Relaxed surfaces of Th3Sn3RhIr2 (P-62m)

Miller indices refer to the conventional cell with roughly a = 7.5 Å, c = 4.1 Å. A slab's termination, or an adsorbate's site, needn't be the most stable one. Unless it was free, the lattice is the bulk crystal's, which may come from another functional.

A (11-21) slab with H added as an adsorbate (HIr6Rh3Sn9Th9), relaxed in RPBE with the first 14 atoms held:
28
Lattice="8.6902 0 0 -1.368 8.5818 0 0 0 22.6458" pbc="T T F"
Sn 5.81 6.81 6.424
Rh 4.091 4.795 6.808
Sn 3.779 1.903 7.056
Sn 1.284 4.032 7.056
Th 0.533 0.624 7.189
Th 6.674 3.676 7.723
Th 2.579 7.169 7.723
Ir 6.409 0.625 8.032
Ir -0.392 6.427 8.032
Rh 1.985 2.326 9.37
Sn 3.815 4.471 9.37
Th 5.935 6.956 9.855
Sn 8.006 1.745 10.073
Sn 0.462 8.181 10.073
Th 0.598 4.912 10.443
Th 4.754 1.349 10.485
Ir 6.337 4.041 10.731
Ir 2.994 6.886 10.705
Rh 7.259 8.547 12.1
Sn 1.863 2.117 12.363
Th 4 4.65 12.586
Ir 0.956 4.669 13.142
Sn 7.137 5.963 13.102
Th 1.475 7.619 13.141
Sn 4.713 7.977 13.079
Ir 4.477 1.701 13.248
Th 7.317 2.659 13.171
H 5.098 3.007 14.278
